Relaxed structures: amorphous Bi50Ta35Zr15 oxide

A learned potential made each cell by melting and quenching, and DFT then relaxed it at 0 K.

A cell of the glass, with its volume free (Bi18O67Ta12Zr5), relaxed in r2SCAN+rVV10:
102
Lattice="11.4618 0 0 0 11.4618 0 0 0 11.4618" pbc="T T T"
O 10.522 10.707 0.036
O 9.275 2.053 0.192
O 1.426 8.232 0.246
Ta 1.641 3.729 0.284
Ta 9.612 4.142 0.291
Ta 8.837 10.095 0.508
O 1.776 11.282 0.593
O 9.61 5.964 0.739
O 7.003 9.06 0.9
Ta 2.519 9.658 0.951
O 0.647 2.348 1.393
O 6.851 2.876 1.376
O 0.78 5.277 1.405
O 7.582 0.094 1.516
O 3.157 6.71 1.535
O 4.344 10.141 1.514
O 3.024 3.851 1.593
Ta 8.416 1.79 1.864
Bi 11.022 7.11 2.014
O 9.459 3.629 2.188
O 9.558 9.616 2.305
O 9.881 0.959 2.785
Ta 2.239 5.276 2.787
O 2.177 9.085 2.768
Bi 6.048 10.596 2.967
O 5.172 1.159 3.146
Bi 5.783 3.365 3.235
Zr 0.439 1.927 3.372
Bi 3.945 7.873 3.354
O 10.046 6.039 3.638
O 0.404 11.324 3.572
O 1.132 6.632 3.663
O 1.399 3.877 3.776
O 7.257 5.059 3.757
O 7.728 2.33 3.87
O 3.795 5.617 3.867
Ta 10.061 10.575 3.89
Zr 9.109 4.272 4.202
O 8.086 10.726 4.19
O 2.335 1.513 4.321
O 3.925 10.545 4.274
O 10.571 2.698 4.706
O 10.914 9.07 4.698
Ta 4.043 0.925 4.802
Bi 1.765 9.977 4.898
O 2.95 8.039 5.195
O 5.965 0.215 5.439
O 4.821 2.719 5.373
Zr 7.922 0.879 5.509
Bi 6.256 6.182 5.465
Bi 11.206 6.734 5.487
O 9.845 0.225 5.564
Bi 2.685 4.016 5.764
O 9.789 5.019 5.941
O 6.973 4.273 6.236
O 0.706 0.216 6.552
O 1.684 5.857 6.633
O 3.752 0.432 6.699
Zr 10.78 1.9 6.724
O 4.6 5.313 6.693
O 8.692 2.174 6.846
O 1.024 3.048 6.789
O 7.747 6.861 6.817
O 5.73 9.267 7.089
Ta 5.501 3.545 7.302
Bi 3.115 7.424 7.332
O 1.687 9.232 7.284
Ta 5.512 11.106 7.3
O 7.509 11.272 7.509
O 5.837 1.734 7.783
O 3.597 3.19 7.897
Bi 8.805 5.002 7.925
Bi 7.834 8.69 8.003
Ta 0.578 10.584 8.05
O 10.814 6.064 8.151
O 10.442 3.278 8.314
O 10.46 0.503 8.49
Bi 0.791 4.444 8.512
O 10.714 9.238 8.577
O 6.18 4.267 8.89
Bi 8.428 1.141 9.025
O 4.631 11.157 9.011
Zr 3.545 1.52 9.072
O 1.713 0.016 9.26
O 8.703 6.992 9.306
O 2.076 7.173 9.284
O 6.494 8.494 9.701
Bi 10.899 7.539 9.811
O 4.823 2.143 10.406
O 2.094 2.456 10.374
O 7.998 10.878 10.359
O 4.807 6.395 10.629
O 8.099 4.32 10.705
O 2.43 5.116 10.745
O 11.252 4.003 10.814
Bi 0.26 0.91 10.949
Ta 3.077 6.961 10.932
O 3.71 8.895 10.937
Bi 5.602 10.139 10.922
Bi 5.717 4.005 10.951
Bi 7.443 7.142 11.138
O 9.259 8.386 11.308

A cell of the glass, with its volume free (Bi16O64Ta12Zr5), relaxed in r2SCAN+rVV10:
97
Lattice="11.6072 0 0 0 11.6072 0 0 0 11.6072" pbc="T T T"
O 1.124 1.984 0.113
O 8.501 2.919 0.17
O 7.99 8.05 0.231
O 1.862 10.909 0.152
O 3.345 4.367 0.333
O 9.978 0.515 0.447
Bi 5.608 7.172 0.433
O 4.524 9.169 0.75
O 10.886 7.715 1.105
Ta 2.745 9.343 1.122
Bi 10.873 2.248 1.276
O 4.952 2.618 1.332
Ta 9.263 6.947 1.314
O 7.069 0.801 1.632
Bi 2.422 1.091 1.634
O 9.55 5.246 2.067
O 4.457 5.971 2.098
O 2.455 7.812 2.24
Ta 3.904 4.087 2.27
O 0.503 0.963 2.537
O 2.322 3.162 2.477
O 2.575 10.444 2.677
Ta 5.911 1.652 2.902
O 8.602 7.757 2.953
O 4.723 0.398 3.522
O 10.024 1.799 3.584
O 5.246 3.398 3.606
Zr 3.652 7.038 3.759
Bi 8.735 0.107 3.92
O 3.158 4.981 3.988
Bi 9.889 4.417 4.068
O 7.234 1.685 4.225
Ta 0.246 1.322 4.53
O 11.418 5.875 4.504
O 2.051 0.864 4.628
Zr 3.299 10.802 4.606
O 0.408 3.256 4.654
O 5.39 6.554 4.748
O 4.154 8.862 4.721
Bi 0.41 8.284 4.819
O 10.908 11.198 4.752
Ta 8.338 7.907 4.861
O 6.903 9.096 4.931
O 8.614 5.943 4.993
Zr 1.476 4.92 5.211
O 2.144 6.94 5.154
O 9.787 8.83 5.478
O 1.701 9.885 5.563
Bi 5.028 4.321 5.784
O 8.514 0.134 6.049
Zr 5.543 8.03 6.117
O 11.33 1.39 6.518
O 3.954 11.232 6.521
O 9.675 3.706 6.602
O 2.829 3.903 6.577
O 7.039 4.017 6.572
O 7.503 7.356 6.69
O 5.081 2.204 6.799
Bi 10.308 11.032 6.868
Zr 8.397 5.419 7.008
O 0.397 8.078 7.029
O 0.882 5.143 7.228
O 5.009 6.223 7.285
Bi 7.217 1.905 7.361
Bi 2.254 9.473 7.745
O 10.106 6.236 7.821
O 4.529 8.638 7.845
Ta 4.275 0.823 7.94
Ta 10.513 2.688 7.966
Ta 0.226 6.692 8.334
Ta 2.216 4.012 8.366
O 9.626 1.134 8.507
O 2.378 7.342 8.58
O 5.918 0.459 8.653
O 0.666 2.84 8.668
O 3.163 2.318 8.818
O 7.651 5.568 8.916
Ta 4.284 6.972 8.865
O 3.804 4.886 9.11
O 0.512 10.237 9.143
O 3.166 11.326 9.115
O 9.678 3.729 9.343
O 7.037 2.936 9.426
O 1.19 5.323 9.652
Bi 8.209 7.5 9.703
O 5.964 7.485 9.839
O 11.098 7.61 9.832
Bi 1.354 0.579 9.923
Ta 8.093 4.234 10.413
Bi 4.842 3.461 10.655
O 3.765 6.841 10.858
Bi 11.399 9.327 11.032
O 8.976 5.882 11.132
Bi 8.04 0.902 11.339
O 6.345 4.865 11.263
O 1.663 8.393 11.365
Bi 1.888 6.08 11.585

A cell of the glass, with its volume free (Bi18O67Ta12Zr5), relaxed in r2SCAN+rVV10:
102
Lattice="11.8784 0 0 0 11.8784 0 0 0 11.8784" pbc="T T T"
O 9.486 6.032 0.014
O 9.127 3.407 0.361
Bi 5.134 5.749 0.444
O 5.817 8.138 0.368
O 0.19 2.932 0.491
Ta 11.427 6.029 0.519
O 11.727 7.85 0.463
Bi 0.543 11.747 0.535
O 2.804 3.276 0.779
Ta 4.612 2.225 1.114
O 1.315 5.456 1.088
O 3.632 0.61 1.25
O 6.334 1.543 1.473
Bi 4.365 10.506 1.485
Bi 8.058 11.627 1.538
Bi 1.685 8.452 1.637
Zr 10.552 2.908 1.703
Zr 8.594 5.299 1.799
O 6.633 5.609 1.925
O 8.806 9.669 1.939
O 0.36 10.129 1.898
O 10.718 0.782 2.046
O 10.745 4.971 2.036
O 3.858 5.759 2.373
O 6.332 10.646 2.378
O 4.512 3.085 2.737
Bi 2.367 4.235 2.716
O 8.996 7.041 2.723
Bi 7.204 8.435 2.773
O 8.617 3.477 2.884
O 0.55 7.437 3.109
O 3.005 9.858 3.068
Bi 10.518 8.809 3.192
O 1.418 0.6 3.569
Bi 6.887 2.417 3.576
O 11.335 2.729 3.709
Ta 11.513 0.724 3.801
O 7.956 0.465 3.965
O 5.277 8.114 4.418
Bi 4.688 5.907 4.462
O 8.203 9.274 4.598
O 10.986 10.919 4.602
O 2.799 6.729 4.796
Bi 2.672 10.972 4.849
O 3.374 4.041 4.956
Zr 0.892 6.98 5.095
O 10.726 7.751 5.189
O 5.308 10.769 5.209
O 6.82 3.952 5.251
O 0.785 4.837 5.334
O 1.299 9.211 5.262
O 9.839 4.994 5.504
Zr 7.293 11.149 5.462
O 11.116 1.262 5.653
Zr 11.02 3.414 5.709
O 7.733 6.523 6.102
Ta 5.025 8.972 6.068
Ta 8.149 4.626 6.303
Ta 2.248 3.875 6.442
Bi 9.07 8.324 6.364
O 9.093 10.784 6.52
Ta 10.908 11.352 6.598
O 3.325 9.627 6.73
O 7.243 0.837 6.821
O 1.037 11.336 6.795
O 2.747 2.103 6.922
O 9.197 2.926 6.863
O 6.678 9.312 6.883
O 4.782 7.254 7.039
O 0.457 3.243 7.222
O 1.121 7.402 7.158
Ta 1.289 9.27 7.239
O 11.255 9.642 7.556
O 3.03 4.907 7.722
O 10.474 0.707 8.013
Ta 8.563 1.254 8.094
O 7.459 4.81 8.091
Bi 6.619 6.968 8.223
Bi 1.389 1.361 8.383
Bi 3.197 6.655 8.923
O 2.017 9.342 9.013
O 3.076 0.107 9.191
O 8.349 11.623 9.196
O 7.991 2.483 9.387
O 5.136 5.869 9.445
Bi 5.912 3.75 9.533
O 4.641 8.844 9.637
O 7.485 8.507 9.731
O 1.869 2.831 9.932
Ta 3.336 10.383 10.017
Bi 9.405 10.133 10.222
Bi 9.149 4.367 10.359
O 2.777 5.416 10.699
O 7.161 4.917 10.8
O 11.839 5.115 10.774
Ta 6.194 9.272 10.834
O 5.02 10.873 11.008
Ta 1.61 4.038 11.287
O 10.705 11.42 11.274
O 7.651 10.424 11.517
O 5.138 3.466 11.602
O 2.311 10.319 11.581

A cell of the glass, with its volume free (Bi16O64Ta12Zr5), relaxed in r2SCAN+rVV10:
97
Lattice="11.3754 0 0 0 11.3754 0 0 0 11.3754" pbc="T T T"
O 0.804 9.927 0.077
O 3.311 10.436 0.301
O 2.023 5.887 0.384
O 2.221 1.501 0.519
O 7.309 5.272 0.455
O 6.099 10.725 0.493
Bi 1.641 3.684 0.617
Bi 4.587 1.173 0.71
Bi 8.96 6.729 0.674
Ta 10.388 10.557 0.684
Ta 5.841 6.628 0.768
O 4.643 8.128 0.983
O 8.727 0.504 1.081
Bi 2.324 8.58 1.09
Bi 9.718 2.312 1.78
O 3.454 3.749 1.912
O 10.352 9.153 1.93
O 9.679 5.26 2.105
O 11.022 0.283 2.174
O 7.18 7.406 2.202
O 5.088 5.839 2.536
Bi 6.874 10.206 2.502
O 5.967 0.833 2.846
O 8.077 2.965 3.009
O 1.852 9.504 2.987
O 4.793 9.948 3.096
O 3.086 1.355 3.483
Ta 4.148 4.394 3.534
Zr 0.039 10.158 3.582
Bi 1.168 2.338 4.01
Ta 9.361 5.245 3.952
Ta 4.301 0.114 4.122
O 5.478 3.241 4.064
Ta 7.074 1.89 4.208
Bi 6.159 7.028 4.152
O 8.191 0.318 4.299
O 2.5 4.103 4.542
O 10.202 6.762 4.523
O 10.388 3.857 4.598
O 7.59 5.51 4.62
O 0.404 0.416 4.709
O 9.882 9.583 4.833
O 6.784 9.324 4.868
Bi 2.764 8.443 5.003
O 4.31 5.731 5.074
O 5.564 0.897 5.34
O 0.843 9.224 5.318
O 3.267 10.583 5.338
Ta 8.233 10.081 5.716
O 7.59 2.707 5.828
O 1.379 6.835 5.908
O 0.97 2.361 6.137
Zr 10.768 7.961 6.141
Bi 10.003 2.296 6.356
Zr 2.471 5.211 6.405
Bi 1.363 0.204 6.833
Bi 5.969 4.02 6.768
O 8.77 8.577 6.805
O 7.699 11.33 6.963
O 3.315 1.196 7.136
O 3.141 8.733 7.136
Bi 5.554 0.242 7.509
O 3.781 4.029 7.476
O 0.892 4.65 7.466
O 10.027 6.352 7.485
O 10.746 0.858 7.824
O 0.25 8.643 7.878
O 5.657 2.302 8.199
O 9.877 3.536 8.163
O 7.064 5.242 8.168
O 2.994 6.394 8.204
Bi 8.199 7.007 8.521
Ta 1.978 8.285 8.496
Zr 3.415 2.407 8.661
Ta 11.06 5.216 8.783
O 1.518 1.523 9.182
O 2.113 10.159 9.15
O 0.901 6.542 9.437
O 6.606 10.733 9.365
O 8.661 1.352 9.504
Zr 10.7 2.045 9.475
O 3.938 0.859 9.997
O 9.398 5.822 9.991
O 0.234 3.86 10.068
Ta 2.956 5.883 10.113
Bi 7.624 3.633 10.222
O 2.917 3.892 10.201
O 2.973 7.922 10.228
Bi 5.041 9.347 10.51
Ta 1.857 0.116 10.574
Ta 7.688 0.238 10.613
O 4.75 5.815 10.781
O 8.961 10.084 10.841
O 11.229 0.659 10.887
O 6.807 7.758 10.91
O 6.607 1.855 11.172
O 9.435 3.087 11.212

A cell of the glass, with its volume free (Bi18O67Ta12Zr5), relaxed in r2SCAN+rVV10:
102
Lattice="11.6794 0 0 0 11.6794 0 0 0 11.6794" pbc="T T T"
O 0.944 7.507 0.041
Bi 9.606 10.918 0.028
Bi 7.385 2.472 0.29
O 2.567 10.421 0.459
O 1.155 4.11 0.585
Bi 4.534 4.435 0.68
Bi 10.6 4.15 0.795
O 10.571 9.218 0.871
O 6.056 6.265 0.958
Ta 7.906 6.282 1.045
O 5.841 11.025 1.032
O 10.321 6.341 1.233
O 5.498 2.216 1.446
O 8.274 4.481 1.385
Bi 6.039 8.983 1.701
O 9.977 11.597 2.118
O 7.64 1.187 2.293
Bi 0.796 6.692 2.27
O 3.947 8.858 2.278
Ta 2.694 10.338 2.327
O 3.75 0.283 2.363
Ta 5.643 0.629 2.493
O 8.055 7.477 2.48
O 1.368 8.792 2.7
Bi 10.995 9.687 3.085
Bi 1.296 2.27 3.237
O 1.176 11.238 3.25
O 3.257 3.195 3.439
Ta 9.159 1.016 3.496
O 6.404 10.376 3.488
O 10.953 7.475 3.59
O 10.668 2.014 3.699
O 0.523 4.221 3.879
O 5.587 1.088 4.347
O 1.974 6.316 4.379
Bi 9.127 6.686 4.436
O 3.224 10.402 4.475
O 8.901 11.295 4.724
O 8.067 2.269 4.775
Bi 4.219 4.419 4.763
Bi 3.221 8.006 4.873
O 1.72 1.351 5.235
Zr 7.234 9.946 5.214
O 8.728 8.61 5.253
O 11.511 10.768 5.391
Ta 1.703 11.067 5.377
Ta 0.72 5.155 5.514
Ta 6.636 1.786 5.815
O 6.883 5.901 5.765
O 10.748 5.953 5.814
O 1.795 9.012 6.139
O 5.267 3.092 6.156
O 2.654 4.311 6.219
O 5.951 8.641 6.186
O 4.075 6.739 6.47
O 6.765 11.553 6.477
O 0.264 3.73 6.788
O 1.344 6.426 7.016
Ta 6.011 6.856 6.986
Bi 10.125 11.103 6.967
Bi 1.829 2.368 7.326
O 2.214 11.319 7.278
O 7.284 2.099 7.619
Bi 4.282 10.441 7.799
O 11.527 0.853 8.022
Zr 1.005 8.193 7.993
O 11.503 9.915 7.998
Zr 3.015 5.646 8.099
O 5.169 5.492 8.249
O 7.25 7.263 8.414
Bi 10.868 5.159 8.505
O 4.964 0.596 8.569
Zr 7.144 0.374 8.707
O 7.207 10.015 8.701
O 9.642 3.25 8.773
Bi 5.459 3.408 8.814
O 3.275 3.58 8.753
O 2.804 7.549 8.857
O 9.152 0.476 9.128
O 11.22 7.359 9.106
O 1.301 5.048 9.168
Ta 0.92 11.213 9.231
Ta 10.457 1.879 9.609
O 2.354 0.55 9.719
O 1.471 9.46 9.718
O 0.588 2.663 9.8
Ta 7.669 8.513 9.803
O 4.164 9.997 9.84
O 9.434 9.143 10.191
O 6.6 1.043 10.495
Ta 2.006 3.822 10.615
O 11.38 11.626 10.614
O 10.585 5.26 10.662
O 3.272 5.369 10.825
Bi 4.197 0.288 10.921
O 6.013 3.956 10.911
O 8.455 6.975 11.029
Bi 2.898 8.354 10.965
Zr 10.686 7.498 11.13
O 6.452 8.817 11.115
O 3.384 2.7 11.289
O 9.865 2.133 11.385

A cell of the glass, with its volume free (Bi16O66Ta12Zr6), relaxed in r2SCAN+rVV10:
100
Lattice="11.3771 0 0 0 11.3771 0 0 0 11.3771" pbc="T T T"
O 8.117 8.368 0.326
O 5.831 9.506 0.322
Bi 9.599 3.798 0.443
O 3.657 5.338 0.361
O 10.841 9.31 0.364
O 6.69 1.344 0.466
Bi 10.179 11.297 0.539
Ta 5.093 2.508 0.721
O 0.902 4.38 0.758
O 0.736 1.405 0.941
O 4.242 0.53 1.027
O 3.194 2.757 1.02
O 5.554 6.78 1.037
O 6.115 4.128 1.151
O 1.879 6.8 1.424
O 2.044 10.445 1.478
Ta 6.766 8.012 1.661
O 10.735 6.934 1.787
Ta 3.76 6.284 2.019
O 8.647 11.026 2.1
Bi 2.449 0.993 2.307
Bi 6.21 11.336 2.358
Zr 0.641 5.349 2.567
O 3.589 8.153 2.551
Bi 1.088 8.837 2.576
O 10.117 4.623 2.733
O 5.472 2.213 2.781
O 7.728 6.869 2.806
O 8.364 2.786 2.882
O 6.003 9.08 2.994
O 2.673 5.183 3.202
Bi 6.684 4.023 3.319
O 10.875 10.12 3.451
O 4.973 5.953 3.586
O 10.264 1.371 3.809
O 4.339 10.995 3.786
Ta 9.364 11.069 3.913
Ta 9.806 3.25 4.097
Bi 9.438 7.321 4.09
O 0.633 6.678 4.215
O 0.375 3.659 4.287
Zr 4.222 9.078 4.272
O 7.255 0.099 4.388
O 8.48 9.248 4.461
O 2.106 9.594 4.523
O 3.852 3.461 4.89
O 8.606 4.523 5.058
Ta 3.863 5.334 5.092
Bi 4.928 1.523 5.306
O 3.199 7.272 5.275
O 6.533 2.954 5.585
O 5.834 8.88 5.651
O 11.318 8.509 5.838
Bi 1.572 2.876 5.936
Ta 7.226 10.187 5.899
O 9.16 11.223 5.931
Ta 1.3 7.017 5.966
O 9.564 2.536 6.054
O 0.656 0.7 6.242
O 2.086 5.197 6.153
O 9.046 7.123 6.288
Zr 1.343 10.144 6.335
O 5.142 5.493 6.411
Ta 7.952 3.41 6.69
O 6.008 11.318 6.794
O 3.247 10.621 6.864
Bi 6.934 6.776 7.036
O 1.996 8.338 7.317
O 4.081 1.809 7.369
O 11.35 6.551 7.407
O 8.179 9.286 7.36
Bi 10.247 0.882 7.454
O 0.231 3.31 7.484
Ta 10.01 8.377 7.483
O 7.779 4.918 7.815
O 11 10.039 7.771
O 7.808 2.089 8.062
Ta 4.305 0.151 8.212
Bi 3.894 7.743 8.248
Zr 0.078 4.898 8.685
O 4.799 9.547 8.873
O 6.412 7.273 9.147
O 9.6 7.93 9.224
O 1.944 4.842 9.278
O 5.949 0.336 9.35
O 3.128 0.248 9.678
Bi 6.952 9.331 9.806
Ta 7.239 1.594 9.958
O 10.775 3.5 10.029
O 2.906 7.749 10.094
O 8.685 0.417 10.22
O 5.386 2.863 10.271
O 0.005 6.325 10.343
O 7.951 3.366 10.411
Bi 6.635 5.14 10.595
Bi 1.56 2.744 10.862
Zr 1.99 6.137 10.852
Bi 3.634 10.074 11.244
O 8.679 5.697 11.346
Zr 9.996 7.473 11.359
